Relaxed point defects in Se2In2S (R3m)

Each is one defect in a periodic cell, named by the atoms that it adds and removes. Nearby atoms may have rearranged, and its site needn't be the most stable one. Unless it was free, the lattice is the bulk crystal's, which may come from another functional.

Se in place of one In atom (In19S10Se21, charge +1), loosely relaxed in r2SCAN+rVV10:
50
Lattice="9.9818 -3.4578 0 -3.9927 2.3052 -9.588 0 13.8311 0" pbc="T T T"
Se -1.943 12.56 -9.558
Se 0.045 2.221 -9.541
Se 4.023 2.224 -9.497
Se -1.962 5.668 -9.514
Se 2.05 5.694 -9.539
Se -3.947 9.12 -9.523
Se 0.048 9.117 -9.515
Se 4.052 9.154 -9.503
Se 2.049 12.599 -9.501
Se -3.949 16.072 -9.514
In 2.025 1.078 -8.28
In 6.029 1.082 -8.262
In 0.06 4.529 -8.307
In 4.032 4.54 -8.291
In -1.949 7.978 -8.279
In 2.058 7.991 -8.283
In 6.047 7.976 -8.295
In 0.047 11.431 -8.296
In 4.053 11.461 -8.265
In -1.951 14.869 -8.334
S 1.904 1.243 -5.863
S 5.833 1.284 -5.865
S 0.067 4.727 -5.899
S 3.96 4.73 -5.878
S -2.031 8.09 -5.854
S 5.969 8.08 -5.872
S 2.01 8.159 -5.866
S -0.009 11.53 -5.874
S -2.015 14.924 -5.92
S 3.989 11.613 -5.844
In 3.925 0.109 -4.404
In 5.885 3.512 -4.398
In 1.967 3.587 -4.398
In 0.029 6.97 -4.424
In 6.015 10.384 -4.428
In -0.065 13.835 -4.423
In 3.981 6.99 -4.293
In 7.964 6.954 -4.315
In 1.971 10.424 -4.306
Se 7.938 0.059 -4.191
Se 6.088 -1.026 -2.98
Se 7.949 2.199 -2.983
Se -0.185 2.431 -2.982
Se 3.884 2.372 -2.97
Se 1.965 5.83 -2.952
Se 5.984 5.755 -2.957
Se -0.039 9.213 -2.966
Se 4.025 9.332 -2.96
Se 7.973 9.268 -2.963
Se 1.974 12.774 -2.983

In in place of one S atom (In21S9Se20, charge +1), loosely relaxed in r2SCAN+rVV10:
50
Lattice="9.9818 -3.4578 0 -3.9927 2.3052 -9.588 0 13.8311 0" pbc="T T T"
Se 5.971 12.64 -9.557
Se -1.919 5.643 -9.456
Se 2.052 5.659 -9.541
Se -3.966 9.1 -9.521
Se 4.07 9.127 -9.528
Se 3.926 2.192 -9.386
In 0.112 11.369 -8.507
In -1.935 14.931 -8.527
In 3.968 11.463 -8.362
In 6.007 1.103 -8.288
In 0.1 4.461 -8.287
In 4.021 4.533 -8.253
In -1.917 7.995 -8.329
In 2.054 7.974 -8.345
In 6.086 7.977 -8.341
In 1.902 0.925 -8.228
S -2.04 1.312 -6.087
S 0.031 11.555 -6.078
S 5.949 1.23 -5.866
S 1.985 8.121 -5.928
S -2 8.162 -5.915
S 6.035 8.169 -5.922
S 3.945 11.723 -5.931
In 0.524 14.185 -5.854
S 0.076 4.597 -5.841
S 3.94 4.713 -5.837
In 2.003 10.425 -4.46
In 6.056 10.443 -4.465
In 8.026 0.128 -4.411
In 5.97 3.569 -4.388
In 4.024 7.023 -4.384
In 7.997 7.013 -4.398
In -0.037 7.058 -4.346
In 4.167 -0.033 -4.192
In 1.951 3.758 -4.077
In 0.169 14.033 -3.197
Se 3.908 2.336 -3.068
Se 4.038 9.332 -3.088
Se 6.171 -1.152 -2.997
Se 7.951 2.413 -3.013
Se 6 5.849 -3.011
Se 0.008 9.371 -3.033
Se 1.992 6.045 -2.896
Se 7.924 9.252 -2.908
Se 2.278 12.552 -2.779
Se -0.053 2.731 -2.654
Se 6.061 10.231 -0.166
Se 4.061 -0.033 -0.091
Se 4.057 6.731 -0.065
Se 2.055 10.25 -0.037

In in place of one S atom (In21S9Se20, charge +3), relaxed in r2SCAN+rVV10:
50
Lattice="9.9818 -3.4578 0 -3.9927 2.3052 -9.588 0 13.8311 0" pbc="T T T"
Se 2.038 5.53 -9.507
Se 6.01 5.586 -9.469
Se -3.854 16.041 -9.48
Se 0.028 2.15 -9.435
Se 4.074 2.191 -9.421
Se -2.001 5.57 -9.349
In 4.033 11.279 -8.684
In 0.06 11.319 -8.619
In 2.067 0.908 -8.433
In 2.062 7.909 -8.436
In -1.95 7.934 -8.264
In 6.071 7.916 -8.321
In 0.059 4.478 -8.204
In 4.023 4.495 -8.188
In -1.933 14.781 -8.21
In 5.979 0.985 -8.113
S 3.9 11.425 -6.226
S 0.13 11.587 -6.182
In 2.122 13.278 -6.119
S 1.961 7.915 -6.004
S 6.008 8.152 -5.898
S -0.036 4.679 -5.778
S 3.927 4.652 -5.765
S -2.048 8.16 -5.848
S -1.987 15.071 -5.773
S 5.816 1.225 -5.674
In 1.941 10.151 -4.745
In 7.893 6.95 -4.37
In 5.951 10.436 -4.427
In 7.966 0.215 -4.282
In 5.952 3.636 -4.265
In -0.116 7.044 -4.285
In 3.965 7.031 -4.337
In 1.953 3.854 -4.121
In -0.346 14.138 -3.87
In 4.325 0.362 -3.607
Se 2.007 12.924 -3.49
Se 0.01 9.435 -3.088
Se 3.893 9.424 -3.113
Se 7.9 2.459 -2.87
Se 5.928 5.925 -2.923
Se 7.846 9.201 -2.902
Se 6.148 -1.2 -2.835
Se 0.013 2.596 -2.835
Se 1.92 6.084 -2.839
Se 3.902 2.672 -2.714
Se 6.031 10.168 -0.267
Se 4.003 6.644 -0.059
Se 8.087 6.607 -0.114
Se 2.003 10.281 -0.022

In in place of one S atom (In21S9Se20, charge -1), loosely relaxed in r2SCAN+rVV10:
50
Lattice="9.9818 -3.4578 0 -3.9927 2.3052 -9.588 0 13.8311 0" pbc="T T T"
Se 4.08 2.138 -9.552
Se 2.066 5.507 -9.47
Se 6.023 5.499 -9.501
Se -1.912 12.468 -9.548
Se 5.998 12.485 -9.529
Se -1.947 5.482 -9.424
In 2.032 0.786 -8.534
In 6.073 7.845 -8.372
In 0.121 11.237 -8.428
In 3.973 11.265 -8.409
In -1.925 7.825 -8.311
In 2.068 7.844 -8.324
In -1.947 14.795 -8.313
In 5.965 0.913 -8.204
In 0.077 4.35 -8.217
In 4.042 4.365 -8.207
S 5.976 8.154 -5.979
S 0.056 11.499 -6.037
S 3.827 11.587 -6.025
S -2.261 1.411 -5.949
S 6.123 1.411 -5.853
S 1.972 8.092 -5.927
S -1.998 8.184 -5.922
In 1.955 0.496 -5.842
S 0.085 4.59 -5.794
S 3.912 4.621 -5.798
In 8.007 7.067 -4.479
In 5.894 10.57 -4.498
In 7.937 0.171 -4.365
In -0.048 7.043 -4.39
In 3.989 7.035 -4.432
In 1.946 10.527 -4.358
In 5.979 3.603 -4.324
In 3.936 0.245 -3.975
In -0.047 14.046 -4.018
In 1.969 3.718 -3.906
Se 6.004 5.934 -3.06
Se 3.976 9.333 -3.099
Se 7.87 9.337 -3.066
Se 5.985 -1.046 -2.951
Se 7.976 2.45 -2.958
Se -0.05 9.329 -3.04
Se 1.972 6.082 -2.887
Se -0.105 2.567 -2.767
Se 4.038 2.612 -2.717
Se 1.921 12.618 -2.689
Se 6.037 9.986 -0.262
Se 3.995 -0.17 -0.01
Se 4.052 6.6 -0.029
Se 8.05 6.634 -0.03

In in place of one S atom (In21S9Se20, charge -3), loosely relaxed in r2SCAN+rVV10:
50
Lattice="9.9818 -3.4578 0 -3.9927 2.3052 -9.588 0 13.8311 0" pbc="T T T"
Se -1.969 5.635 -9.56
Se 0.066 9.032 -9.572
Se -3.899 9.096 -9.57
Se 4.063 9.065 -9.561
Se 2.075 5.633 -9.528
Se -1.907 12.555 -9.492
Se 5.987 12.574 -9.511
In 2.08 1.02 -8.411
In 5.998 1.068 -8.263
In 0.037 4.482 -8.326
In 4.075 4.458 -8.306
In -1.935 7.916 -8.304
In 2.075 7.926 -8.297
In 6.065 7.925 -8.324
In 0.104 11.345 -8.321
In 3.995 11.387 -8.31
In -1.931 14.914 -8.301
S -2.273 1.401 -5.938
S 6.058 1.379 -5.881
S -0.162 4.812 -5.946
S 4.195 4.824 -5.937
S 1.997 8.142 -5.905
S -2.001 8.175 -5.908
S 5.993 8.171 -5.932
S -0.009 11.459 -5.928
S 3.915 11.47 -5.915
In 1.904 1.163 -5.743
In -0.014 6.982 -4.414
In 3.993 6.991 -4.398
In 7.993 6.989 -4.434
In 5.914 10.487 -4.424
In 7.945 0.123 -4.349
In 1.979 3.472 -4.261
In 5.935 3.535 -4.301
In 1.956 10.508 -4.291
In 3.84 0.138 -4.095
In -0.023 13.989 -4.097
Se 5.921 -1.08 -2.984
Se 7.983 2.428 -2.979
Se 1.998 5.838 -3.041
Se 6.01 5.877 -3.01
Se -0.034 9.248 -3.015
Se 3.97 9.261 -3.012
Se 7.895 9.276 -3.036
Se -0.196 2.509 -2.744
Se 4.105 2.505 -2.698
Se 1.88 12.567 -2.638
Se 3.985 -0.086 -0.05
Se 8.102 -0.072 -0.078
Se 6.034 10.149 -0.087

In in place of one S atom (In21S9Se20, charge +2, atomic moments summing to 0.6 μB), relaxed in r2SCAN+rVV10:
50
Lattice="9.9818 -3.4578 0 -3.9927 2.3052 -9.588 0 13.8311 0" pbc="T T T"
Se 2.04 5.672 -9.564
Se -1.92 5.675 -9.511
Se 6.014 5.662 -9.525
Se 4.058 9.12 -9.548
Se 5.995 12.635 -9.519
Se 3.9 2.207 -9.36
In 0.074 11.392 -8.52
In -1.91 14.911 -8.48
In 2.039 7.982 -8.354
In 3.946 11.439 -8.38
In 6.02 1.151 -8.329
In 0.079 4.493 -8.313
In 4.009 4.57 -8.264
In -1.929 8.01 -8.328
In 6.07 7.991 -8.334
In 1.928 0.969 -8.114
S 0.018 11.533 -6.071
S 3.977 11.705 -5.955
S -1.969 15.082 -6.037
S 5.99 1.241 -5.904
S 0.073 4.623 -5.869
S -1.996 8.144 -5.906
S 2 8.102 -5.931
S 6.038 8.17 -5.911
S 3.976 4.728 -5.842
In 0.504 14.083 -5.77
In 2.008 10.374 -4.513
In 6.024 10.435 -4.46
In 8.028 0.144 -4.448
In 4.025 7.032 -4.356
In 7.979 6.964 -4.409
In 4.235 0.007 -4.282
In 5.993 3.569 -4.348
In -0.03 7.045 -4.335
In 2.028 3.782 -4.184
Se 3.921 2.324 -3.084
Se 4.013 9.355 -3.066
Se 6.175 -1.15 -3.021
Se 7.97 2.39 -2.994
Se 5.994 5.847 -2.985
Se 0.015 9.375 -3.046
Se 2.242 12.621 -2.964
Se 1.992 6.014 -2.898
Se 7.846 9.195 -2.879
In 0.045 13.972 -2.904
Se 0.002 2.695 -2.793
Se 4.045 6.757 -0.061
Se 2.031 10.274 -0.055
Se 6.04 10.317 -0.088
Se 4.095 -0.068 -0.027

In in place of one S atom (In21S9Se20, charge -2, atomic moments summing to 0.6 μB), loosely relaxed in r2SCAN+rVV10:
50
Lattice="9.9818 -3.4578 0 -3.9927 2.3052 -9.588 0 13.8311 0" pbc="T T T"
Se -3.921 9.003 -9.557
Se 4.054 8.991 -9.586
Se -1.964 5.522 -9.497
Se 2.087 5.532 -9.487
Se -1.919 12.49 -9.538
Se 5.999 12.49 -9.521
In 2.09 0.866 -8.407
In 6.064 7.858 -8.36
In 0.095 11.266 -8.374
In 0.052 4.38 -8.281
In 4.086 4.372 -8.26
In -1.931 7.842 -8.317
In 2.069 7.851 -8.321
In 3.997 11.3 -8.328
In -1.937 14.816 -8.292
In 5.99 0.95 -8.225
S 5.967 8.152 -5.968
S -0.036 11.473 -5.982
S -2.3 1.398 -5.937
S -0.054 4.691 -5.881
S 4.08 4.724 -5.878
S -2.006 8.14 -5.921
S 1.986 8.128 -5.932
S 3.877 11.592 -5.938
S 6.034 1.337 -5.839
In 1.868 1.125 -5.727
In 7.991 6.994 -4.464
In 5.881 10.504 -4.451
In -0.005 6.98 -4.409
In 3.99 6.997 -4.42
In 1.941 10.524 -4.363
In 7.961 0.136 -4.326
In 5.967 3.559 -4.307
In 2.022 3.458 -4.117
In -0.106 14.005 -4.128
In 3.931 0.205 -4.022
Se 3.945 9.287 -3.058
Se 7.868 9.276 -3.054
Se 5.956 -1.091 -2.958
Se 7.991 2.434 -2.969
Se 2.004 5.861 -3.007
Se 6.007 5.893 -3.029
Se -0.029 9.274 -3.041
Se -0.156 2.509 -2.736
Se 4.14 2.523 -2.657
Se 1.915 12.631 -2.746
Se 6.04 10.054 -0.13
Se 4.005 -0.186 -0.005
Se 8.101 -0.165 -0.02
Se 4.05 6.642 -0.013

In in place of one Se atom (In21S10Se19, charge +1), loosely relaxed in r2SCAN+rVV10:
50
Lattice="9.9818 -3.4578 0 -3.9927 2.3052 -9.588 0 13.8311 0" pbc="T T T"
Se 3.866 2.225 -9.583
Se 1.96 5.612 -9.476
Se -1.96 5.679 -9.547
Se -3.959 9.074 -9.509
Se 0.074 9.093 -9.474
Se -0.354 2.088 -9.369
Se 4.074 9.025 -9.4
Se -1.889 12.52 -9.409
Se 2.352 12.453 -9.362
In 5.938 0.902 -8.585
In 1.865 1.008 -8.414
In -0.047 4.433 -8.274
In 4.004 4.484 -8.306
In -1.952 7.952 -8.279
In 0.2 11.407 -8.274
In 2.045 7.921 -8.219
In 6.096 7.87 -8.199
In -2.559 14.782 -8.185
In 4.504 11.304 -8.082
S 5.913 1.128 -6.11
S 1.976 1.274 -5.983
S -0.039 4.67 -5.853
S 4.022 4.76 -5.894
S -2.016 8.156 -5.86
S 1.976 8.148 -5.795
S 6.014 8.205 -5.763
S -0.008 11.561 -5.841
S -2.095 15.054 -5.776
S 3.867 11.584 -5.699
In 0.002 13.93 -4.684
In 4.009 0.131 -4.477
In 7.834 0.124 -4.449
In 2.064 3.631 -4.44
In 5.975 3.605 -4.351
In -0.016 6.992 -4.3
In 7.962 6.969 -4.312
In 3.981 7.052 -4.253
In 1.947 10.409 -4.198
In 5.916 10.565 -4.184
Se -0.019 2.429 -3.137
Se 3.974 2.383 -3.064
Se 7.925 2.364 -3.016
Se 5.907 -0.954 -2.911
Se 1.98 5.831 -2.94
Se 5.977 5.865 -2.915
Se -0.055 9.292 -2.895
Se 8.088 9.386 -2.888
Se 1.874 12.898 -2.941
Se 3.992 9.323 -2.823
In 0 0.383 -1.408

In in place of one Se atom (In21S10Se19, charge +3), relaxed in r2SCAN+rVV10:
50
Lattice="9.9818 -3.4578 0 -3.9927 2.3052 -9.588 0 13.8311 0" pbc="T T T"
Se 0.007 2.244 -9.576
Se 2.082 5.766 -9.555
Se -3.969 9.093 -9.557
Se -1.93 12.63 -9.576
Se -2.02 5.716 -9.526
Se 0.009 9.16 -9.486
Se 3.975 9.199 -9.52
Se 3.994 2.243 -9.389
Se 1.998 12.618 -9.424
In 0.054 4.588 -8.45
In 6.017 7.999 -8.464
In -2.003 14.931 -8.36
In 6.041 1.039 -8.273
In 1.942 1.117 -8.256
In 4.06 11.487 -8.283
In 4.013 4.637 -8.231
In -1.981 8.011 -8.249
In 2.011 8.043 -8.234
In -0.042 11.439 -8.234
S 0.156 4.785 -6.015
S 5.969 7.93 -6.014
S 1.788 1.315 -5.858
S -2.108 15.054 -5.912
S 5.933 1.103 -5.83
S 3.986 4.659 -5.809
S -2.029 8.074 -5.82
S 1.975 8.149 -5.806
S -0.04 11.578 -5.81
S 4.018 11.652 -5.839
In -1.765 3.701 -4.801
In 5.916 10.111 -4.758
In 3.717 0.177 -4.596
In 2.037 3.585 -4.306
In 3.921 6.946 -4.261
In 7.955 6.892 -4.343
In -0.037 7.022 -4.275
In 1.955 10.392 -4.266
In -0.057 13.831 -4.302
In 5.973 3.53 -4.215
Se 7.948 2.203 -3.011
Se 3.959 2.253 -2.961
Se -0.182 2.38 -3.046
Se 4.065 9.341 -3.003
Se 7.841 9.353 -3.014
Se 2.028 12.744 -2.985
Se 1.923 5.814 -2.893
Se 5.952 5.846 -2.909
Se -0.057 9.297 -2.882
In 6.955 -1.559 -2.284
Se 0.006 13.78 -0.007

In in place of one Se atom (In21S10Se19, charge -1), loosely relaxed in r2SCAN+rVV10:
50
Lattice="9.9818 -3.4578 0 -3.9927 2.3052 -9.588 0 13.8311 0" pbc="T T T"
Se -1.85 12.398 -9.553
Se 3.895 2.303 -9.51
Se 0.027 9.019 -9.465
Se -0.255 2.122 -9.425
Se 5.98 5.639 -9.43
Se 1.927 5.654 -9.413
Se 2.285 12.489 -9.421
Se -2.2 5.546 -9.323
Se 4.092 9.24 -9.33
In 1.894 1.038 -8.424
In -2.519 14.748 -8.435
In 5.628 0.688 -8.254
In -0.109 4.444 -8.255
In 2.097 8.003 -8.253
In 6.092 7.97 -8.251
In 0.191 11.378 -8.341
In 3.959 4.519 -8.221
In -2.007 7.895 -8.227
In 4.625 11.747 -8.103
S 2.011 1.276 -5.976
S -0.006 11.545 -5.917
S -2.048 15.075 -5.92
S 5.934 1.338 -5.82
S -0.03 4.674 -5.824
S 3.996 4.733 -5.807
S -2.017 8.146 -5.808
S 1.99 8.112 -5.812
S 6.015 8.169 -5.807
S 3.904 11.639 -5.727
In 0.006 13.924 -4.699
In 4.059 0.116 -4.354
In 7.89 0.104 -4.393
In 2.035 3.575 -4.355
In -0.022 6.98 -4.273
In 7.985 6.982 -4.321
In 2.015 10.371 -4.313
In 5.982 10.534 -4.322
In 5.987 3.518 -4.215
In 4 6.994 -4.244
Se -0.008 2.348 -3.098
Se 1.969 12.769 -3.078
Se 8.113 9.357 -2.982
Se 5.996 -1.048 -2.895
Se 7.996 2.342 -2.895
Se 3.929 2.366 -2.907
Se 1.979 5.823 -2.904
Se 6.015 5.841 -2.892
Se -0.002 9.302 -2.937
Se 4.049 9.287 -2.897
In 0.272 0.184 -1.283

In in place of one Se atom (In21S10Se19, charge -3), relaxed in r2SCAN+rVV10:
50
Lattice="9.9818 -3.4578 0 -3.9927 2.3052 -9.588 0 13.8311 0" pbc="T T T"
Se 3.97 9.149 -9.475
Se 0.028 9.153 -9.456
Se -1.971 12.586 -9.518
Se 0.06 2.164 -9.431
Se 4.181 2.198 -9.375
Se -2.01 5.701 -9.385
Se 1.989 5.675 -9.444
Se 6.012 5.693 -9.439
Se 2.061 12.548 -9.449
In -2.428 15.172 -8.471
In 2.108 1.054 -8.361
In -0.028 4.468 -8.3
In 4.004 4.493 -8.278
In -1.963 7.986 -8.254
In 2.042 8.008 -8.276
In 6 8.069 -8.331
In 0.019 11.528 -8.332
In 4.511 11.708 -8.319
In 6.079 0.532 -8.196
S 2.001 1.237 -5.909
S -0.035 4.679 -5.86
S 5.928 8.143 -5.892
S -0.06 11.571 -5.9
S -2.03 15.057 -5.88
S 5.961 1.323 -5.77
S 3.975 4.701 -5.849
S -2.027 8.138 -5.831
S 1.95 8.12 -5.846
S 3.835 11.622 -5.81
In -0.071 13.908 -4.584
In 7.879 0.05 -4.361
In 3.995 0.072 -4.362
In 1.997 3.53 -4.385
In 7.947 6.957 -4.386
In 5.898 10.519 -4.419
In -0.025 6.959 -4.318
In 3.967 6.976 -4.335
In 1.998 10.433 -4.303
In 5.966 3.466 -4.222
Se -0.024 2.348 -3.039
Se 1.978 5.806 -2.959
Se 5.97 5.81 -2.961
Se -0.03 9.286 -2.985
Se 3.996 9.254 -2.951
Se 7.923 9.272 -3.045
Se 1.882 12.782 -2.996
Se 5.936 -1.1 -2.915
Se 3.905 2.347 -2.922
Se 8.009 2.331 -2.899
In -0.092 13.876 -1.122

In in place of one Se atom (In21S10Se19, charge +2, atomic moments summing to 0.6 μB), loosely relaxed in r2SCAN+rVV10:
50
Lattice="9.9818 -3.4578 0 -3.9927 2.3052 -9.588 0 13.8311 0" pbc="T T T"
Se -1.952 12.583 -9.566
Se 4.033 2.253 -9.454
Se -1.987 5.708 -9.522
Se 2.102 5.742 -9.518
Se 6.017 5.674 -9.502
Se 0.026 9.137 -9.484
Se 4.002 9.168 -9.503
Se 1.988 12.602 -9.455
In 0.071 4.559 -8.425
In -1.913 14.921 -8.406
In 6.045 1.028 -8.305
In 1.991 1.117 -8.318
In -1.973 8.004 -8.251
In 6.021 8.012 -8.343
In 4.073 11.486 -8.319
In 4.041 4.579 -8.2
In 2.028 8.025 -8.227
In -0.028 11.429 -8.24
S 0.109 4.774 -5.991
S -2.074 15.068 -5.964
S 5.905 1.128 -5.865
S 1.779 1.339 -5.915
S 5.953 8.06 -5.903
S 3.946 11.676 -5.894
S 3.976 4.694 -5.777
S -2.048 8.097 -5.822
S 1.957 8.153 -5.803
S -0.06 11.576 -5.818
In -1.823 3.644 -4.773
In 3.703 0.179 -4.657
In 5.919 10.303 -4.598
In 2.004 3.586 -4.293
In 7.93 6.917 -4.333
In -0.053 7.011 -4.278
In 1.942 10.405 -4.283
In -0.065 13.843 -4.327
In 5.951 3.535 -4.234
In 3.932 6.968 -4.245
Se 3.946 2.244 -2.991
Se 7.922 2.196 -3.024
Se -0.171 2.367 -3.037
Se 4.006 9.323 -2.966
Se 2.035 12.757 -3.007
Se 1.911 5.82 -2.888
Se 5.95 5.83 -2.891
Se -0.067 9.288 -2.904
Se 7.93 9.298 -2.949
In 6.893 -1.681 -2.33
Se 4.067 -0.045 -0.066
Se 0.045 13.758 -0.018

In in place of one Se atom (In21S10Se19, charge -2, atomic moments summing to 0.6 μB), relaxed in r2SCAN+rVV10:
50
Lattice="9.9818 -3.4578 0 -3.9927 2.3052 -9.588 0 13.8311 0" pbc="T T T"
Se -1.904 12.486 -9.56
Se 4.033 2.248 -9.455
Se 6.001 5.653 -9.451
Se 0.033 9.08 -9.478
Se 2.176 12.524 -9.451
Se -0.113 2.139 -9.429
Se 1.96 5.642 -9.429
Se 4.026 9.172 -9.431
Se -2.106 5.61 -9.344
In -2.5 14.945 -8.456
In 1.992 1.058 -8.398
In 0.11 11.45 -8.356
In -0.07 4.447 -8.267
In -1.976 7.935 -8.252
In 2.069 7.99 -8.275
In 6.053 8.011 -8.316
In 5.838 0.592 -8.219
In 3.995 4.499 -8.249
In 4.557 11.691 -8.238
S 1.997 1.275 -5.942
S 5.966 8.167 -5.876
S -0.033 11.57 -5.928
S -2.047 15.097 -5.901
S 5.94 1.349 -5.783
S -0.038 4.683 -5.832
S 3.976 4.724 -5.831
S -2.023 8.149 -5.83
S 1.966 8.126 -5.841
S 3.866 11.644 -5.791
In -0.038 13.927 -4.656
In 4.018 0.113 -4.363
In 7.876 0.091 -4.358
In 2.002 3.568 -4.359
In 7.956 6.975 -4.383
In 5.929 10.548 -4.387
In -0.03 6.98 -4.299
In 3.979 6.994 -4.31
In 2.005 10.415 -4.326
In 5.967 3.501 -4.211
Se -0.027 2.346 -3.057
Se -0.021 9.311 -2.98
Se 7.999 9.318 -3.041
Se 1.919 12.785 -3.046
Se 5.948 -1.062 -2.901
Se 3.905 2.369 -2.909
Se 7.996 2.353 -2.887
Se 1.977 5.834 -2.93
Se 5.988 5.841 -2.937
Se 4.019 9.28 -2.943
In 0.056 13.912 -1.212

In in place of one Se atom (In21S10Se19, charge +4, atomic moments summing to 0.6 μB), relaxed in r2SCAN+rVV10:
50
Lattice="9.9818 -3.4578 0 -3.9927 2.3052 -9.588 0 13.8311 0" pbc="T T T"
Se -1.98 5.656 -9.572
Se -0.01 2.147 -9.482
Se 6.006 5.569 -9.531
Se 0.023 9.121 -9.518
Se 4.037 9.12 -9.544
Se -1.929 12.533 -9.535
Se 2.013 12.527 -9.506
Se 4.02 2.171 -9.418
Se 2.084 5.642 -9.417
In -0.007 4.502 -8.367
In 6.025 7.914 -8.382
In 2.002 0.969 -8.289
In 6.099 0.95 -8.314
In -1.945 7.95 -8.286
In 2.034 8.082 -8.274
In 4.059 11.433 -8.315
In -2.077 14.805 -8.299
In 4.09 4.493 -8.159
In 0.023 11.407 -8.214
S 0.053 4.789 -5.962
S 5.949 1.063 -5.862
S 1.784 1.289 -5.899
S 5.975 7.894 -5.936
S -1.967 8.084 -5.85
S 2.088 8.167 -5.851
S 4.051 11.586 -5.856
S -2.112 14.985 -5.854
S 3.929 4.612 -5.758
S -0.015 11.549 -5.785
In 3.691 0.095 -4.729
In -1.796 3.542 -4.748
In 5.951 10.074 -4.634
In 5.993 3.574 -4.429
In 0.137 7.138 -4.446
In 1.861 3.592 -4.342
In 7.977 6.939 -4.251
In 1.975 10.406 -4.253
In 3.993 6.931 -4.176
In -0.054 13.793 -4.243
Se 4 2.22 -3.072
Se 7.978 2.23 -3.112
Se -0.138 2.361 -3.029
Se 2.089 12.746 -2.976
Se 5.991 5.735 -2.89
Se 1.908 5.816 -2.919
Se -0.024 9.25 -2.878
Se 4.05 9.322 -2.949
Se 7.868 9.305 -2.946
In 6.037 1.166 -1.693
Se 0.031 13.699 -0.035
